Relaxed structures from a DFT study of an O vacancy holding one H in amorphous In-Ga oxide (In:Ga = 1:2)

They can include metastable forms and reference structures, such as a clean host or a free molecule. Learned potentials proposed many of the starting structures, and made any amorphous part.

A periodic cell (Ga48HIn24O107, charge -1), relaxed in HSE06:
180
Lattice="13.0655 0 0 0 13.0655 0 0 0 13.0655" pbc="T T T"
O 4.319 7.694 0.117
O 7.377 8.93 0.228
Ga 1.848 10.045 0.392
O 7.508 4.112 0.514
O 12.223 8.139 0.516
Ga 7.554 2.275 0.608
O 3.901 2.617 0.772
O 1.273 0.783 0.862
O 9.345 1.975 0.929
O 11.725 5.316 1.023
O 2.929 5.658 1.092
Ga 0.597 5.17 1.191
O 11.32 11.086 1.252
Ga 12.852 12.382 1.328
In 3.344 0.475 1.417
O 6.644 6.586 1.351
O 1.862 8.509 1.421
O 7.869 12.167 1.399
O 11.764 2.496 1.78
Ga 3.222 3.966 1.798
Ga 3.313 7.385 1.767
O 1.339 11.291 1.752
O 1.397 3.683 1.884
Ga 7.562 5.174 2.024
O 5.692 9.524 2.049
Ga 9.55 11.338 2
Ga 7.309 8.529 2.062
O 6.629 1.778 2.195
Ga 12.92 8.04 2.247
O 8.977 9.667 2.434
O 4.974 12.422 2.385
Ga 10.381 1.531 2.451
O 0.632 6.404 2.594
Ga 6.738 13.007 2.643
In 0.573 2.003 2.699
Ga 10.949 5.672 2.711
O 9.219 5.189 2.805
O 12.754 0.077 3.013
O 11.154 7.501 2.958
O 10.039 12.832 2.952
Ga 4.85 10.689 3.143
O 2.606 1.082 3.27
O 4.186 7.061 3.263
O 4.156 3.688 3.387
Ga 1.564 10.553 3.428
Ga 5.873 2.919 3.507
O 7.975 7.585 3.494
O 0.164 9.332 3.496
O 6.889 4.416 3.588
Ga 9.674 8.377 3.769
O 3.256 10.217 3.927
O 11.841 4.73 3.999
O 10.089 2.08 4.213
O 7.587 12.692 4.208
In 0.558 5.799 4.604
O 12.792 2.084 4.699
O 1.647 4.094 4.774
In 8.299 5.678 4.751
O 5.582 10.921 4.795
Ga 13.059 0.163 4.864
O 5.506 1.725 4.872
O 10.298 9.767 4.878
O 0.877 11.435 4.944
In 9.534 0.224 4.978
Ga 3.92 7.025 5.018
In 3.447 0.867 5.119
Ga 11.18 3.373 5.076
Ga 3.418 4.066 5.098
In 12.222 10.262 5.092
O 2.095 7.144 5.31
O 9.71 7.112 5.344
Ga 7.121 11.497 5.592
O 9.537 4.267 5.799
O 11.583 12.468 5.807
O 4.418 5.386 5.867
O 1.427 0.622 6.013
O 4.863 8.258 5.992
O 7.5 9.617 6.043
O 6.963 6.33 6.227
In 4.166 10.203 6.153
O 3.229 2.645 6.295
O 12.597 6.438 6.271
O 8.918 11.84 6.33
In 0.96 2.734 6.444
O 3.773 12.356 6.444
O 8.348 1.546 6.539
Ga 6.41 1.673 6.507
Ga 6.602 8.095 6.573
Ga 10.807 6.785 6.732
O 12.041 3.502 6.786
O 12.848 9.26 6.761
In 9.373 9.782 6.781
O 6.811 3.557 6.922
O 6.557 12.746 6.927
Ga 8.674 3.328 7.075
In 1.408 7.954 7.06
Ga 5.837 5.136 7.207
In 1.791 11.905 7.219
O 2.469 9.832 7.357
O 1.469 4.654 7.541
Ga 11.549 12.345 7.737
O 10.409 8.268 7.786
O 5.122 1.46 7.853
Ga 12.826 5.301 7.914
Ga 4.999 12.572 7.99
O 5.075 10.677 8.08
In 8.456 13.026 8.079
O 10.985 5.633 8.16
O 10.655 10.746 8.207
O 10.519 0.659 8.265
Ga 3.673 2.539 8.253
O 3.097 7.26 8.337
Ga 11.877 9.298 8.294
O 0.08 11.744 8.301
O 0.394 1.813 8.386
O 6.928 8.3 8.375
O 4.311 4.346 8.452
Ga 2.74 5.462 8.616
In 11.557 2.529 8.655
O 9.554 3.244 8.712
O 0.357 7.006 8.664
H 2.527 12.905 8.671
O 6.466 5.701 8.89
O 8.108 11.28 9.144
Ga 1.85 1.344 9.441
In 3.2 9.017 9.535
In 6.497 10.038 9.532
O 7.646 1.197 9.58
Ga 7.577 7.099 9.633
O 12.463 4.289 9.679
O 12.71 9.342 9.896
O 5.159 12.768 9.885
Ga 10.837 5.532 10.018
O 9.108 6.212 10.093
Ga 8.794 2.486 10.223
O 2.437 10.821 10.211
In 5.684 4.457 10.311
O 2.194 5.09 10.313
Ga 0.294 7.662 10.38
In 9.668 10.645 10.353
In 0.391 11.332 10.42
O 8.185 8.906 10.521
Ga 6.134 1.093 10.617
O 11.386 11.867 10.583
O 4.894 9.412 10.709
O 1.034 0.248 10.773
O 4.975 2.519 10.765
O 7.574 3.634 10.927
Ga 0.761 4.083 11.07
O 11.874 6.781 11.054
O 1.972 7.942 11.076
O 10.228 1.777 11.166
O 2.039 2.534 11.309
In 3.99 11.71 11.289
O 6.908 6.627 11.461
Ga 10.679 0.049 11.715
O 10.419 4.573 11.702
O 4.651 5.236 11.942
In 8.472 5.256 11.936
O 9.128 12.117 11.915
Ga 3.683 2.216 12.048
O 12.789 2.847 12.035
In 2.773 6.236 12.008
O 10.286 9.468 11.993
O 6.125 11.334 12.032
Ga 8.738 8.412 12.216
Ga 0.635 1.271 12.257
O 3.799 0.397 12.435
O 6.941 1.053 12.38
O 0.855 5.406 12.466
O 0.337 10.498 12.458
Ga 7.489 12.324 12.668
Ga 11.306 6.64 12.807
O 12.049 0.302 12.937
In 10.979 2.995 12.94
Ga 5.705 6.473 12.854
In 5.373 9.579 12.936
O 9.477 6.891 12.966
Ga 11.74 9.846 13.001
O 3.515 10.629 13.063

A periodic cell (Ga48HIn24O107, charge +1), relaxed in r2SCAN:
180
Lattice="13.0655 0 0 0 13.0655 0 0 0 13.0655" pbc="T T T"
O 3.52 10.624 0.007
O 4.282 7.687 0.105
O 7.364 8.907 0.211
Ga 1.855 10.038 0.419
O 7.534 4.061 0.528
O 12.267 8.168 0.482
Ga 7.664 2.247 0.812
O 3.939 2.635 0.81
O 1.294 0.784 0.904
O 11.646 5.257 0.925
O 9.443 1.906 0.981
O 2.889 5.689 1.111
Ga 0.561 5.141 1.162
O 11.321 11.07 1.248
O 6.626 6.558 1.3
O 7.841 12.124 1.379
Ga 12.87 12.36 1.362
In 3.357 0.471 1.458
O 1.884 8.547 1.512
O 11.823 2.528 1.819
O 1.411 3.679 1.835
Ga 3.233 4.003 1.801
Ga 3.324 7.395 1.799
O 1.344 11.276 1.793
Ga 7.531 5.168 2.026
O 5.668 9.509 2.041
Ga 9.53 11.308 1.991
Ga 7.285 8.519 2.056
O 6.655 1.742 2.296
Ga 12.845 8.019 2.254
O 8.951 9.633 2.417
O 4.963 12.391 2.389
Ga 10.518 1.447 2.491
O 0.547 6.374 2.554
In 0.624 2.025 2.737
Ga 10.923 5.622 2.67
Ga 6.734 12.951 2.657
O 9.203 5.108 2.777
O 11.081 7.471 2.873
O 12.685 0.112 3.013
O 10.037 12.771 2.974
O 4.257 7.011 3.25
Ga 4.832 10.661 3.162
O 2.596 1.063 3.32
O 4.134 3.67 3.403
Ga 1.572 10.416 3.411
Ga 5.843 2.896 3.545
O 7.939 7.526 3.457
O 0.116 9.27 3.526
O 6.85 4.403 3.587
Ga 9.626 8.348 3.766
O 11.822 4.72 3.988
O 3.258 10.135 3.971
O 10.117 2.039 4.223
O 7.598 12.659 4.219
In 0.546 5.778 4.575
O 12.786 2.082 4.722
O 1.63 4.054 4.735
In 8.303 5.611 4.722
Ga 13.035 0.167 4.85
O 5.524 11.012 4.826
O 5.465 1.699 4.909
O 10.225 9.729 4.904
O 0.864 11.392 4.886
In 9.534 0.201 4.999
Ga 3.936 7 4.999
Ga 11.176 3.358 5.077
Ga 3.396 4.043 5.101
In 12.139 10.258 5.065
In 3.424 0.812 5.178
O 2.104 7.126 5.247
O 9.697 7.071 5.289
Ga 7.135 11.478 5.594
O 9.549 4.239 5.796
O 11.607 12.412 5.814
O 4.398 5.357 5.884
O 1.386 0.568 6.038
O 4.897 8.209 5.99
O 7.506 9.609 5.95
O 6.988 6.299 6.19
O 12.6 6.507 6.238
In 4.214 10.147 6.187
O 3.183 2.626 6.33
In 0.949 2.727 6.443
O 8.929 11.844 6.38
Ga 6.433 1.658 6.505
Ga 6.656 8.069 6.513
O 8.36 1.536 6.574
O 3.645 12.312 6.596
Ga 10.779 6.775 6.682
O 12.051 3.523 6.793
O 12.94 9.431 6.797
O 6.816 3.547 6.924
In 9.327 9.805 6.866
In 1.611 11.63 6.944
O 6.571 12.727 6.937
In 1.376 7.898 7.011
Ga 8.685 3.323 7.091
Ga 5.845 5.132 7.146
O 2.503 9.741 7.347
O 1.439 4.703 7.499
O 5.136 1.434 7.834
O 10.416 8.255 7.757
Ga 11.602 12.326 7.754
Ga 12.786 5.307 7.893
Ga 5.011 12.517 7.935
O 10.947 5.637 8.112
O 5.123 10.641 8.117
In 8.48 13.045 8.143
Ga 3.679 2.473 8.215
O 10.745 10.728 8.237
O 10.57 0.653 8.251
O 3.061 7.243 8.315
O 7.064 8.319 8.297
Ga 11.91 9.204 8.297
O 0.213 11.974 8.357
O 0.491 1.947 8.468
O 4.236 4.281 8.48
Ga 2.714 5.454 8.596
O 0.237 7.073 8.64
In 11.596 2.501 8.658
O 9.62 3.303 8.697
O 6.373 5.749 8.83
O 8.16 11.197 9.088
In 3.186 9.018 9.511
Ga 1.855 1.525 9.622
Ga 7.561 7.083 9.59
In 6.529 9.979 9.571
O 7.88 1.218 9.728
O 12.424 4.318 9.687
O 4.927 12.874 9.809
H 4.62 0.728 9.872
O 12.693 9.353 9.928
Ga 10.762 5.478 9.962
O 9.027 6.119 10.074
O 2.493 10.909 10.094
Ga 9.072 2.658 10.323
In 5.537 4.575 10.277
O 2.127 5.169 10.299
In 9.722 10.608 10.334
Ga 0.244 7.646 10.393
In 0.44 11.342 10.418
O 8.171 8.82 10.534
O 4.938 2.495 10.726
O 4.896 9.311 10.706
O 11.439 11.808 10.657
O 1.098 0.28 10.82
Ga 6.597 1.755 10.891
O 7.443 3.498 10.881
O 11.797 6.718 11.04
Ga 0.723 4.153 11.072
O 1.922 8.002 11.078
O 10.4 1.694 11.178
O 2.083 2.616 11.272
In 3.964 11.738 11.338
O 10.133 4.211 11.434
O 6.766 6.478 11.387
Ga 10.699 13.05 11.77
O 6.117 11.33 11.914
O 9.124 12.066 11.914
O 4.536 5.154 12.001
In 8.38 5.225 11.95
In 2.725 6.3 12.026
O 10.31 9.414 11.98
Ga 3.698 2.246 12.098
O 12.845 2.899 12.103
Ga 8.754 8.403 12.235
Ga 0.606 1.266 12.322
O 3.789 0.423 12.463
O 0.797 5.487 12.455
O 0.379 10.53 12.462
O 6.992 1.09 12.562
Ga 7.471 12.31 12.636
Ga 11.317 6.724 12.822
Ga 5.625 6.42 12.854
O 9.466 6.828 12.919
In 5.368 9.555 12.9
O 12.074 0.294 12.987
In 11.002 2.996 12.98
Ga 11.765 9.886 12.962

A periodic cell (Ga48HIn24O107, charge +1), relaxed in HSE06:
180
Lattice="13.0655 0 0 0 13.0655 0 0 0 13.0655" pbc="T T T"
O 3.503 10.604 -0.001
O 4.295 7.705 0.102
O 7.361 8.901 0.207
Ga 1.839 10.023 0.405
O 7.555 4.071 0.53
O 12.254 8.168 0.488
Ga 7.668 2.262 0.828
O 3.913 2.628 0.795
O 1.301 0.782 0.897
O 11.638 5.267 0.935
O 9.441 1.93 1.016
O 2.944 5.678 1.1
Ga 0.523 5.112 1.182
O 11.308 11.071 1.241
O 6.618 6.557 1.297
O 7.849 12.146 1.399
Ga 12.857 12.346 1.362
In 3.366 0.484 1.456
O 1.87 8.521 1.482
O 11.832 2.503 1.799
Ga 3.232 3.997 1.803
Ga 3.33 7.391 1.782
O 1.317 11.255 1.775
O 1.411 3.687 1.874
Ga 7.532 5.182 2.023
O 5.69 9.539 2.045
Ga 9.531 11.32 1.998
Ga 7.295 8.541 2.055
Ga 12.883 8.016 2.241
O 6.654 1.755 2.306
O 8.956 9.645 2.414
O 4.968 12.407 2.404
Ga 10.519 1.455 2.503
O 0.556 6.363 2.557
In 0.628 2 2.713
Ga 10.921 5.641 2.678
Ga 6.736 12.966 2.67
O 9.2 5.142 2.782
O 11.102 7.481 2.87
O 12.7 0.1 3.01
O 10.043 12.778 2.985
Ga 4.842 10.675 3.169
O 2.607 1.06 3.312
O 4.229 7.056 3.26
O 4.138 3.678 3.405
O 7.952 7.544 3.449
Ga 1.574 10.437 3.406
O 0.142 9.265 3.521
Ga 5.849 2.912 3.556
O 6.863 4.411 3.584
Ga 9.643 8.349 3.744
O 11.825 4.728 3.981
O 3.26 10.171 3.957
O 10.137 2.029 4.239
O 7.595 12.659 4.231
In 0.551 5.785 4.579
O 12.809 2.085 4.699
In 8.31 5.628 4.72
Ga 13.027 0.173 4.848
O 1.64 4.082 4.769
O 5.538 10.986 4.837
O 5.465 1.715 4.916
O 10.257 9.736 4.872
O 0.859 11.393 4.887
In 9.527 0.201 5
Ga 3.935 7.006 5.007
Ga 11.178 3.369 5.066
Ga 3.405 4.05 5.108
In 12.17 10.239 5.059
In 3.418 0.824 5.171
O 2.107 7.116 5.282
O 9.716 7.072 5.276
Ga 7.13 11.484 5.614
O 9.542 4.239 5.786
O 11.61 12.413 5.814
O 4.416 5.359 5.883
O 1.387 0.569 6.025
O 4.898 8.216 5.992
O 7.517 9.617 6
O 7.002 6.314 6.191
O 12.604 6.491 6.237
In 4.214 10.148 6.192
O 3.182 2.625 6.322
In 0.951 2.731 6.429
O 8.929 11.853 6.385
Ga 6.432 1.665 6.51
Ga 6.651 8.077 6.529
O 8.359 1.537 6.582
O 3.645 12.327 6.578
Ga 10.792 6.775 6.675
O 12.053 3.515 6.768
O 12.93 9.402 6.788
In 9.374 9.816 6.806
O 6.823 3.551 6.919
In 1.619 11.647 6.931
O 6.576 12.745 6.94
In 1.391 7.913 7.027
Ga 8.688 3.323 7.083
Ga 5.867 5.139 7.139
O 2.499 9.761 7.328
O 1.436 4.685 7.524
O 10.421 8.266 7.726
Ga 11.599 12.324 7.748
O 5.135 1.442 7.836
Ga 12.795 5.316 7.893
Ga 5.006 12.528 7.92
O 10.96 5.644 8.112
O 5.147 10.658 8.078
Ga 3.672 2.473 8.21
O 10.729 10.731 8.226
In 8.482 13.053 8.151
O 10.576 0.651 8.259
O 6.999 8.284 8.326
Ga 11.899 9.222 8.29
O 0.208 11.941 8.339
O 0.478 1.933 8.44
O 3.052 7.252 8.353
O 4.216 4.28 8.496
In 11.598 2.51 8.61
Ga 2.697 5.455 8.618
O 0.265 7.057 8.638
O 9.627 3.291 8.689
O 6.383 5.714 8.836
O 8.135 11.242 9.137
In 6.527 9.974 9.529
Ga 1.832 1.518 9.609
Ga 7.555 7.067 9.602
In 3.17 8.996 9.566
O 7.875 1.233 9.727
O 12.414 4.3 9.683
O 4.857 12.85 9.785
H 4.615 0.715 9.875
O 12.698 9.337 9.908
Ga 10.767 5.468 9.96
O 9.035 6.116 10.07
O 2.47 10.873 10.127
Ga 9.079 2.661 10.32
In 5.525 4.551 10.263
O 2.109 5.154 10.316
In 9.693 10.613 10.346
Ga 0.241 7.635 10.384
In 0.425 11.331 10.411
O 8.172 8.834 10.519
O 11.421 11.795 10.644
O 4.945 2.48 10.744
O 4.896 9.383 10.698
O 1.078 0.269 10.802
Ga 6.616 1.774 10.911
O 7.445 3.51 10.877
O 11.814 6.694 11.048
Ga 0.706 4.136 11.078
O 1.914 7.962 11.092
O 10.349 1.674 11.231
O 2.069 2.593 11.266
In 3.962 11.715 11.34
O 10.128 4.196 11.432
O 6.801 6.506 11.396
Ga 10.696 13.029 11.772
In 8.387 5.223 11.942
O 9.123 12.053 11.942
O 4.556 5.199 11.959
In 2.715 6.266 12.039
O 10.301 9.411 11.975
O 6.094 11.363 11.981
Ga 3.681 2.213 12.087
O 12.831 2.87 12.093
Ga 8.74 8.398 12.218
Ga 0.604 1.244 12.313
O 0.362 10.504 12.447
O 3.774 0.401 12.466
O 0.808 5.439 12.483
O 7.014 1.106 12.573
Ga 7.472 12.321 12.659
Ga 5.636 6.447 12.839
Ga 11.313 6.726 12.824
O 9.467 6.827 12.896
In 5.372 9.578 12.919
O 12.084 0.264 12.974
In 10.992 2.961 12.967
Ga 11.749 9.879 12.963

A periodic cell (Ga48HIn24O107, charge +1), relaxed in r2SCAN:
180
Lattice="13.0655 0 0 0 13.0655 0 0 0 13.0655" pbc="T T T"
O 3.541 10.745 0.024
O 4.302 7.716 0.117
O 7.372 8.94 0.215
Ga 1.888 10.059 0.388
O 7.524 4.052 0.485
O 12.223 8.092 0.501
Ga 7.58 2.223 0.658
O 4.198 2.988 0.8
O 1.247 0.798 0.873
O 9.384 1.909 0.911
O 11.723 5.284 1.056
O 2.795 5.792 1.126
Ga 0.63 5.247 1.222
O 6.636 6.553 1.291
O 11.346 11.043 1.268
Ga 12.821 12.367 1.333
O 7.858 12.088 1.372
In 3.124 12.995 1.511
O 2.07 8.755 1.669
O 11.799 2.506 1.778
O 1.433 3.711 1.835
Ga 3.249 4.106 1.836
Ga 3.397 7.461 1.827
O 1.474 11.381 1.782
Ga 7.491 5.107 1.999
Ga 7.274 8.444 2.035
Ga 9.539 11.277 2.017
O 5.629 9.403 2.057
O 6.624 1.692 2.201
Ga 12.619 7.991 2.308
Ga 10.447 1.469 2.431
O 4.96 12.255 2.4
O 8.942 9.618 2.46
O 0.572 6.49 2.612
Ga 6.703 12.92 2.622
In 0.626 2.033 2.698
Ga 10.879 5.585 2.711
O 9.159 5.082 2.776
O 10.043 12.777 2.938
O 12.694 0.109 2.978
O 10.974 7.431 2.979
Ga 4.859 10.554 3.222
O 2.584 0.963 3.275
O 4.247 6.894 3.278
Ga 1.615 10.276 3.329
O 4.093 3.66 3.44
O 0.014 9.352 3.409
Ga 5.787 2.837 3.459
O 6.808 4.342 3.55
O 7.887 7.521 3.498
Ga 9.547 8.359 3.856
O 11.821 4.722 4.018
O 3.268 10.092 4.039
O 10.105 2.047 4.18
O 7.59 12.641 4.18
In 0.54 5.81 4.598
O 12.796 2.075 4.686
In 8.258 5.584 4.705
Ga 13.064 0.152 4.804
O 1.604 4.079 4.766
O 0.901 11.363 4.823
O 5.448 1.653 4.865
O 5.527 10.994 4.863
In 9.535 0.208 4.955
Ga 3.944 7.007 5.03
O 10.24 9.704 4.97
In 12.143 10.294 5.048
In 3.416 0.765 5.142
Ga 11.171 3.338 5.07
Ga 3.373 4.064 5.112
O 2.109 7.163 5.264
O 9.604 7.072 5.366
Ga 7.149 11.472 5.576
O 9.536 4.229 5.772
O 11.633 12.427 5.799
O 4.35 5.363 5.948
O 7.527 9.601 5.931
O 1.384 0.562 6.023
O 4.908 8.221 6.013
O 6.94 6.28 6.157
O 3.16 2.607 6.294
O 12.589 6.526 6.254
In 4.244 10.165 6.261
O 8.943 11.835 6.324
In 0.913 2.714 6.441
O 8.348 1.524 6.517
Ga 6.418 1.635 6.464
Ga 6.681 8.057 6.501
O 3.65 12.326 6.647
Ga 10.76 6.777 6.696
O 12.02 3.475 6.793
O 12.997 9.47 6.771
O 6.794 3.531 6.894
In 9.31 9.803 6.93
In 1.602 11.596 6.89
O 6.56 12.712 6.933
In 1.423 7.919 7.04
Ga 8.665 3.312 7.054
Ga 5.839 5.122 7.156
O 2.532 9.745 7.414
O 1.449 4.718 7.52
O 5.14 1.448 7.835
O 10.452 8.262 7.787
Ga 11.637 12.363 7.754
Ga 12.811 5.357 7.91
Ga 5.027 12.552 8.019
Ga 3.657 2.481 8.113
O 10.957 5.621 8.107
In 8.501 13.011 8.059
O 10.564 0.672 8.236
O 5.12 10.661 8.188
O 10.796 10.746 8.204
O 7.133 8.338 8.277
Ga 11.96 9.213 8.265
O 0.258 12.026 8.34
O 3.076 7.237 8.367
O 0.48 2 8.53
O 4.269 4.253 8.532
Ga 2.749 5.44 8.626
O 0.232 7.15 8.644
In 11.549 2.553 8.701
O 9.528 3.25 8.697
O 6.404 5.777 8.808
O 8.219 11.153 9.014
In 3.238 9.039 9.538
O 7.669 1.138 9.586
Ga 1.871 1.572 9.646
Ga 7.612 7.101 9.584
In 6.563 9.985 9.598
O 12.419 4.374 9.687
O 12.72 9.432 9.91
O 5.067 12.896 9.905
Ga 10.835 5.587 9.978
O 9.072 6.115 10.056
H 4.281 2.248 10.161
Ga 8.77 2.496 10.196
O 2.512 10.914 10.155
In 5.694 4.594 10.315
O 2.091 5.173 10.307
In 9.795 10.648 10.298
Ga 0.278 7.736 10.405
In 0.446 11.384 10.402
O 8.212 8.836 10.531
O 11.453 11.968 10.545
Ga 6.221 1.035 10.684
O 4.948 9.256 10.73
O 1.193 0.274 10.836
O 4.939 2.475 10.853
O 7.505 3.603 10.898
O 11.823 6.872 11.014
O 10.238 1.85 11.136
Ga 0.695 4.169 11.087
O 1.944 8.047 11.127
O 2.13 2.623 11.341
In 3.962 11.837 11.326
O 6.829 6.498 11.374
Ga 10.664 0.106 11.681
O 10.481 4.684 11.774
O 9.13 12.136 11.812
In 8.459 5.235 11.945
O 4.556 5.25 11.926
O 6.152 11.327 11.902
O 12.785 2.833 11.964
In 2.717 6.297 12.021
O 10.31 9.515 11.989
Ga 8.783 8.449 12.243
Ga 0.579 1.256 12.291
O 6.953 1.015 12.405
Ga 3.63 2.257 12.361
O 0.758 5.482 12.469
O 0.375 10.532 12.493
O 3.805 0.443 12.629
Ga 7.522 12.271 12.645
Ga 5.66 6.472 12.812
Ga 11.282 6.531 12.762
O 12.03 0.305 12.93
In 5.373 9.586 12.9
In 10.995 3.047 12.974
O 9.457 6.898 12.966
Ga 11.779 9.815 13.003

A periodic cell (Ga48HIn24O107, charge +1), relaxed in HSE06:
180
Lattice="13.0655 0 0 0 13.0655 0 0 0 13.0655" pbc="T T T"
O 3.538 10.72 0.018
O 4.317 7.722 0.119
O 7.371 8.924 0.209
Ga 1.885 10.056 0.385
O 7.534 4.058 0.486
O 12.217 8.105 0.505
Ga 7.571 2.23 0.661
O 4.155 2.972 0.78
O 1.244 0.798 0.863
O 9.369 1.925 0.926
O 11.723 5.304 1.058
O 2.816 5.78 1.124
Ga 0.616 5.232 1.235
O 6.639 6.549 1.292
O 11.341 11.051 1.26
Ga 12.819 12.364 1.327
O 7.864 12.108 1.391
In 3.121 12.998 1.512
O 2.048 8.733 1.639
O 11.789 2.485 1.758
Ga 3.24 4.091 1.836
Ga 3.388 7.456 1.815
O 1.482 11.384 1.773
O 1.424 3.717 1.877
Ga 7.5 5.112 1.997
Ga 7.283 8.455 2.033
Ga 9.543 11.289 2.02
O 5.657 9.43 2.059
O 6.616 1.701 2.206
Ga 12.656 7.999 2.3
Ga 10.429 1.481 2.433
O 8.953 9.627 2.447
O 4.957 12.264 2.416
O 0.577 6.482 2.621
Ga 6.698 12.931 2.632
In 0.614 2.015 2.673
Ga 10.886 5.602 2.713
O 9.163 5.116 2.78
O 10.044 12.786 2.946
O 12.714 0.091 2.977
O 11.003 7.444 2.968
Ga 4.868 10.56 3.227
O 2.59 0.958 3.269
O 4.227 6.939 3.284
Ga 1.62 10.309 3.333
O 4.101 3.675 3.439
O 0.035 9.364 3.403
Ga 5.794 2.851 3.47
O 6.827 4.346 3.548
O 7.907 7.539 3.493
Ga 9.572 8.361 3.826
O 11.822 4.729 4.013
O 3.271 10.108 4.021
O 10.114 2.04 4.188
O 7.581 12.642 4.191
In 0.543 5.814 4.605
O 12.815 2.077 4.66
In 8.269 5.607 4.704
Ga 13.062 0.161 4.804
O 1.614 4.105 4.802
O 0.911 11.366 4.836
O 5.446 1.669 4.871
O 10.272 9.718 4.924
O 5.544 10.956 4.873
In 9.518 0.211 4.95
Ga 3.943 7.015 5.036
In 12.175 10.289 5.048
In 3.409 0.782 5.135
Ga 11.166 3.348 5.057
Ga 3.383 4.071 5.117
O 9.636 7.074 5.348
O 2.112 7.153 5.296
Ga 7.144 11.477 5.594
O 9.524 4.231 5.764
O 11.643 12.419 5.795
O 4.372 5.366 5.943
O 1.386 0.57 6.015
O 4.906 8.228 6.018
O 7.538 9.608 5.993
O 6.959 6.296 6.162
O 3.16 2.61 6.287
O 12.593 6.505 6.258
In 4.244 10.168 6.269
O 8.946 11.844 6.324
In 0.91 2.723 6.426
O 8.347 1.524 6.52
Ga 6.416 1.641 6.468
Ga 6.672 8.065 6.524
O 3.655 12.341 6.63
Ga 10.773 6.77 6.692
O 12.01 3.45 6.764
O 12.983 9.438 6.764
O 6.799 3.531 6.891
In 9.371 9.81 6.854
In 1.62 11.626 6.89
O 6.566 12.728 6.934
Ga 8.665 3.309 7.048
Ga 5.861 5.127 7.149
In 1.436 7.936 7.052
O 2.528 9.766 7.404
O 1.445 4.708 7.547
Ga 11.633 12.354 7.745
O 5.136 1.453 7.836
O 10.458 8.27 7.755
Ga 12.824 5.377 7.928
Ga 5.03 12.564 8.015
Ga 3.651 2.486 8.108
O 10.972 5.625 8.114
In 8.503 13.016 8.063
O 10.568 0.663 8.238
O 5.136 10.682 8.16
O 10.78 10.742 8.197
O 7.049 8.302 8.316
Ga 11.954 9.223 8.264
O 0.25 11.991 8.325
O 3.064 7.248 8.396
O 0.467 1.993 8.498
O 4.253 4.251 8.549
Ga 2.741 5.441 8.645
O 0.249 7.148 8.644
In 11.549 2.557 8.653
O 9.532 3.234 8.691
O 6.416 5.737 8.815
O 8.193 11.202 9.068
O 7.666 1.146 9.585
Ga 1.847 1.57 9.632
Ga 7.601 7.082 9.597
In 3.217 9.028 9.578
In 6.56 9.978 9.561
O 12.412 4.357 9.687
O 12.729 9.419 9.899
O 5.07 12.883 9.908
Ga 10.835 5.569 9.988
O 9.079 6.118 10.057
H 4.28 2.232 10.165
Ga 8.77 2.495 10.197
O 2.498 10.9 10.177
In 5.689 4.574 10.314
O 2.08 5.163 10.322
In 9.764 10.653 10.308
Ga 0.278 7.726 10.403
In 0.436 11.377 10.397
O 8.207 8.846 10.52
O 11.437 11.942 10.544
Ga 6.222 1.023 10.683
O 4.935 9.342 10.726
O 1.148 0.275 10.807
O 4.929 2.455 10.857
O 7.505 3.61 10.89
O 11.843 6.841 11.026
Ga 0.682 4.16 11.093
O 1.943 8.012 11.132
O 10.208 1.827 11.163
O 2.113 2.601 11.33
In 3.987 11.797 11.325
O 6.843 6.507 11.378
Ga 10.661 0.087 11.679
O 10.463 4.657 11.774
O 9.133 12.122 11.847
In 8.46 5.232 11.938
O 4.57 5.275 11.905
O 12.778 2.824 11.972
In 2.714 6.269 12.03
O 10.309 9.507 11.978
O 6.136 11.35 11.97
Ga 8.776 8.446 12.227
Ga 0.568 1.243 12.279
Ga 3.606 2.22 12.349
O 6.958 1.023 12.404
O 0.777 5.45 12.489
O 0.369 10.525 12.491
O 3.776 0.411 12.624
Ga 7.524 12.283 12.667
Ga 5.669 6.482 12.811
Ga 11.281 6.55 12.773
O 12.032 0.287 12.918
O 9.459 6.897 12.941
In 5.38 9.594 12.92
In 10.98 3.02 12.956
Ga 11.769 9.821 12.999
